Relaxed crystal structures

Eu2Te5 (Cmcm), relaxed in r2SCAN+rVV10:
{"group": "Cmcm", "cell": {"a": 4.373, "b": 45.379, "c": 4.39}, "sites": [["Eu", "4c", 0, 0.1, 0.25], ["Eu", "4c", 0, 0.3093, 0.25], ["Te", "4c", 0, 0.1733, 0.25], ["Te", "4c", 0, 0.3816, 0.25], ["Te", "4c", 0, 0.5411, 0.25], ["Te", "4c", 0, 0.75, 0.25], ["Te", "4c", 0, 0.9586, 0.25]]}

Ta7S12 (C2/m), relaxed in r2SCAN+rVV10:
{"group": "C2/m", "cell": {"a": 5.731, "b": 9.923, "c": 12.541, "beta": 98.79}, "sites": [["Ta", "2a", 0, 0, 0], ["Ta", "4i", 0.0849, 0, 0.254], ["Ta", "8j", 0.0842, 0.3333, 0.252], ["S", "4i", 0.2085, 0, 0.6225], ["S", "4i", 0.2928, 0, 0.8767], ["S", "8j", 0.2082, 0.167, 0.1233], ["S", "8j", 0.2063, 0.3326, 0.6226]]}

Gd2Os (I4/mmm), relaxed in r2SCAN+rVV10:
{"group": "I4/mmm", "cell": {"a": 3.387, "c": 13.385}, "sites": [["Gd", "4e", 0, 0, 0.3749], ["Os", "2a", 0, 0, 0]]}

Gd2Os (Fm-3m), relaxed in r2SCAN+rVV10:
{"group": "Fm-3m", "cell": {"a": 6.756}, "sites": [["Gd", "8c", 0.25, 0.25, 0.25], ["Os", "4a", 0, 0, 0]]}

VS3 (P21/m), relaxed in r2SCAN+D4:
{"group": "P2_1/m", "cell": {"a": 4.862, "b": 3.342, "c": 8.894, "beta": 97.48}, "sites": [["V", "2e", 0.2147, 0.25, 0.3504], ["S", "2e", 0.0332, 0.25, 0.8167], ["S", "2e", 0.6251, 0.25, 0.822], ["S", "2e", 0.7384, 0.25, 0.4539]]}

TaSe2 (P-6m2), relaxed in r2SCAN+D4:
{"group": "P-6m2", "cell": {"a": 3.46, "c": 26.21}, "sites": [["Ta", "1a", 0, 0, 0], ["Ta", "1d", "1/3", "2/3", 0.5], ["Ta", "2g", 0, 0, 0.2494], ["Se", "2g", 0, 0, 0.4365], ["Se", "2h", "1/3", "2/3", 0.0635], ["Se", "2i", "2/3", "1/3", 0.1861], ["Se", "2i", "2/3", "1/3", 0.313]]}
